Relaxed surfaces of Tl2Ti4O9 (C2/m)

Miller indices refer to the conventional cell with roughly a = 18.7 Å, b = 3.8 Å, c = 12.0 Å, beta = 106.7°. A slab's termination, or an adsorbate's site, needn't be the most stable one. Unless it was free, the lattice is the bulk crystal's, which may come from another functional.

A (100) slab (36 O, 16 Ti and 8 Tl atoms), relaxed in r2SCAN+rVV10:
60
Lattice="3.7605 0 0 0 12.048 0 0 0 33.3517" pbc="T T F"
Tl 0 3.461 7.482
O 1.88 1.701 8.383
Tl 0 11.553 9.093
O 1.88 4.269 9.213
O 1.88 7.152 9.89
Ti 1.88 2.349 9.995
O 0 2.561 10.434
Ti 1.88 5.445 10.559
O 1.88 10.053 10.591
O 1.88 0.663 10.962
O 0 5.357 11.124
Ti 1.88 8.375 11.247
O 1.88 3.664 11.839
O 0 8.224 11.792
Ti 1.88 11.345 12.087
Ti 0 3.411 12.266
O 1.88 6.55 12.47
O 0 11.088 12.474
Ti 0 6.403 12.965
O 1.88 9.401 13.153
O 0 2.039 13.361
O 0 4.757 13.701
Ti 0 9.33 13.695
O 1.88 0.134 13.904
Ti 0 0.364 14.403
O 0 7.6 14.385
O 0 10.445 15.083
Tl 1.88 3.341 15.222
O 0 1.007 15.994
Tl 1.88 6.532 16.41
Tl 1.88 10.867 16.942
O 0 4.344 17.358
Tl 1.88 2.01 18.129
O 0 6.955 18.269
Ti 0 4.987 18.949
O 0 9.799 18.967
O 1.88 5.218 19.448
O 0 0.595 19.65
Ti 0 8.069 19.657
O 0 3.312 19.991
O 1.88 7.999 20.198
Ti 0 10.996 20.386
O 0 6.311 20.878
O 1.88 10.85 20.882
Ti 0 1.94 21.086
Ti 1.88 6.054 21.264
O 1.88 1.687 21.512
O 0 9.175 21.56
Ti 1.88 9.024 22.105
O 0 12.042 22.228
O 1.88 4.689 22.39
O 1.88 7.346 22.761
Ti 1.88 11.954 22.792
O 0 2.791 22.917
Ti 1.88 3.002 23.357
O 1.88 10.247 23.461
O 1.88 1.083 24.138
Tl 0 5.847 24.259
O 1.88 3.65 24.969
Tl 0 1.89 25.87
